Relaxed structures: I4/mcm W5Si3(100) on Fm-3m LaSe(100)

2 cells of W5Si3(100) on 5 of LaSe(100), with [001] along [01-3]; the film is strained by +0.2% and −2.4% in the plane and +0.9% along its normal. The learned potential PET-MAD placed the film on the substrate, for up to three pairs of terminations. DFT then relaxed up to 6 Å on each side of the interface, with the rest of the substrate held and the rest of the film rigid, and the same atoms of each slab alone.

The interface (20 La, 20 Se, 36 Si and 60 W atoms), relaxed in r2SCAN+rVV10:
136
Lattice="4.3016 8.6033 0 -8.6033 4.3016 0 0 0 40.32" pbc="T T F"
Se -0.001 0.008 7.159
Se -4.303 4.31 7.159
Se -0.001 4.31 7.159
Se -4.303 8.611 7.159
Se -0.001 8.611 7.159
La -2.153 2.159 7.452
La -6.455 6.461 7.452
La -2.153 6.461 7.452
La 2.149 6.461 7.452
La -2.153 10.762 7.452
La -0.001 0.003 10.309
La -4.303 4.304 10.309
La -0.001 4.304 10.309
La -4.303 8.606 10.309
La -0.001 8.606 10.309
Se -2.152 2.154 10.354
Se -6.454 6.455 10.354
Se -2.152 6.455 10.354
Se 2.15 6.455 10.354
Se -2.152 10.757 10.354
Se -4.317 4.303 13.333
Se 0.006 8.584 13.338
La -2.141 2.154 13.353
La -6.496 6.435 13.39
La -2.156 6.443 13.375
La 2.186 6.452 13.397
Se 4.297 8.595 13.382
La -2.171 10.732 13.351
Se 0.005 4.318 13.496
Se -4.316 8.568 13.492
Se -2.08 2.261 16.314
Se -2.257 10.596 16.313
La -4.576 4.217 16.38
Se -6.714 6.404 16.395
Se -2.169 6.423 16.424
Se 2.397 6.464 16.405
La 0.245 8.634 16.392
La -0.021 4.4 16.813
La -4.307 8.46 16.808
La -8.543 4.274 18.081
W -2.975 2.751 18.704
W -1.387 10.074 18.704
W -3.307 5.685 18.816
W -1.051 7.144 18.819
Si -5.249 3.977 19.421
Si 0.886 8.847 19.435
Si -1.163 4.523 19.567
Si -3.202 8.295 19.567
W -1.434 1.979 20.535
W 0.676 6.318 20.523
W -5.046 6.501 20.52
W -2.937 10.838 20.529
Si 1.05 2.109 20.935
Si 2.116 4.259 20.934
Si 3.182 6.408 20.935
Si 4.265 8.558 21.093
W -3.232 4.239 21.201
W -2.184 6.41 21.237
W -1.138 8.583 21.202
W -0.036 10.713 21.168
W -0.331 4.14 21.941
W -6.152 4.38 21.899
W 1.781 8.438 21.902
W -4.041 8.679 21.938
Si -2.349 2.442 22.839
Si -4.178 6.043 22.838
Si -0.193 6.778 22.841
Si -2.025 10.377 22.837
W -0.11 1.357 23.308
W 2.033 5.641 23.298
W -6.405 7.177 23.297
W -4.262 11.461 23.307
W -4.471 3.522 23.843
W 0.097 9.3 23.843
W -2.037 4.993 23.852
W -2.336 7.827 23.853
Si 0.146 3.902 24.406
Si -6.66 4.613 24.381
Si 2.288 8.207 24.382
Si -4.519 8.918 24.405
W -1.873 2.224 25.28
W -4.649 6.297 25.277
W 0.278 6.526 25.28
W -2.498 10.599 25.277
W 1.038 2.106 26.014
Si -3.263 4.259 26.014
W 2.116 4.255 26.015
Si -2.187 6.41 26.014
W 3.189 6.407 26.014
Si -1.112 8.56 26.014
W 4.266 8.557 26.015
Si -0.036 10.711 26.014
W -0.8 4.374 26.748
W 1.351 8.676 26.748
W -5.725 4.145 26.751
W -3.574 8.447 26.751
Si -0.948 1.759 27.639
Si 1.203 6.061 27.639
Si -5.578 6.756 27.641
Si -3.427 11.058 27.641
W -3.139 2.856 28.156
W -3.382 5.666 28.158
W -0.989 7.158 28.156
W -1.231 9.967 28.158
W 0.982 3.483 28.746
W -7.506 5.037 28.748
W 3.132 7.784 28.746
W -5.356 9.338 28.748
Si -5.273 3.92 29.164
Si -1.25 4.597 29.162
Si -3.123 8.221 29.164
Si 0.901 8.899 29.162
W -1.395 1.986 30.119
W 0.756 6.287 30.119
W -5.123 6.535 30.12
W -2.973 10.836 30.12
W -3.262 4.26 30.769
W -2.184 6.41 30.768
W -1.112 8.561 30.769
W -0.033 10.711 30.768
Si 1.04 2.109 31.135
Si 2.115 4.256 31.128
Si 3.191 6.411 31.135
Si 4.266 8.557 31.128
W -0.406 4.18 31.494
W -6.113 4.34 31.497
W 1.745 8.482 31.494
W -3.962 8.642 31.497
Si -2.18 2.376 32.521
Si -4.34 6.146 32.532
Si -0.029 6.678 32.521
Si -2.19 10.447 32.532
W -4.356 3.475 33.173
W -2.151 5.061 33.172
W -2.205 7.777 33.173
W 0 9.362 33.172

The strained slab of I4/mcm W5Si3(100) alone (36 Si and 60 W atoms), relaxed in r2SCAN+rVV10:
96
Lattice="4.3016 8.6033 0 -8.6033 4.3016 0 0 0 28" pbc="T T F"
W -3.189 2.857 6.859
W -3.351 5.627 6.859
W -1.038 7.158 6.859
W -1.2 9.928 6.859
Si -5.421 3.973 7.379
Si -1.119 4.51 7.379
Si -3.27 8.275 7.379
Si 1.032 8.812 7.379
W -1.472 1.998 8.527
W 0.679 6.3 8.527
W -5.069 6.485 8.526
W -2.918 10.787 8.526
Si 1.031 2.09 8.905
Si 2.107 4.242 8.906
Si 3.182 6.392 8.905
Si 4.258 8.544 8.906
W -3.27 4.242 9.2
W -2.195 6.393 9.2
W -1.119 8.543 9.2
W -0.044 10.694 9.2
W -0.354 4.128 9.885
W -6.187 4.356 9.885
W 1.797 8.43 9.885
W -4.036 8.657 9.885
Si -2.349 2.437 10.831
Si -4.192 6.047 10.83
Si -0.198 6.738 10.831
Si -2.041 10.348 10.83
W -0.114 1.319 11.278
W 2.037 5.621 11.278
W -6.427 7.164 11.277
W -4.276 11.465 11.277
W -4.479 3.502 11.838
W -2.061 4.982 11.838
W -2.329 7.803 11.838
W 0.09 9.284 11.838
Si 0.129 3.887 12.376
Si -6.67 4.596 12.376
Si 2.28 8.189 12.376
Si -4.519 8.898 12.376
W -1.882 2.207 13.266
W -4.658 6.28 13.263
W 0.269 6.508 13.266
W -2.507 10.581 13.263
W 1.029 2.088 14
Si -3.272 4.241 14
W 2.107 4.238 14.001
Si -2.196 6.392 14
W 3.18 6.39 14
Si -1.121 8.543 14
W 4.257 8.54 14.001
Si -0.045 10.694 14
W -5.734 4.128 14.737
W -0.809 4.357 14.735
W -3.583 8.43 14.737
W 1.342 8.659 14.735
Si -0.957 1.742 15.625
Si 1.194 6.043 15.625
Si -5.587 6.739 15.627
Si -3.436 11.04 15.627
W -3.148 2.839 16.142
W -3.391 5.648 16.144
W -0.998 7.14 16.142
W -1.24 9.95 16.144
W 0.973 3.466 16.732
W -7.515 5.019 16.734
W 3.123 7.767 16.732
W -5.364 9.321 16.734
Si -1.259 4.58 17.148
Si 0.892 8.882 17.148
Si -5.282 3.902 17.151
Si -3.132 8.204 17.151
W -1.404 1.968 18.105
W 0.747 6.27 18.105
W -5.132 6.517 18.107
W -2.982 10.819 18.107
W -3.271 4.242 18.755
W -2.193 6.392 18.755
W -1.121 8.544 18.755
W -0.042 10.694 18.755
Si 1.031 2.092 19.121
Si 2.106 4.238 19.114
Si 3.182 6.393 19.121
Si 4.257 8.54 19.114
W -0.415 4.163 19.48
W -6.122 4.323 19.483
W 1.736 8.464 19.48
W -3.971 8.625 19.483
Si -2.189 2.359 20.507
Si -4.349 6.128 20.518
Si -0.038 6.66 20.507
Si -2.199 10.43 20.518
W -4.365 3.458 21.159
W -2.16 5.043 21.158
W -2.214 7.759 21.159
W -0.009 9.345 21.158
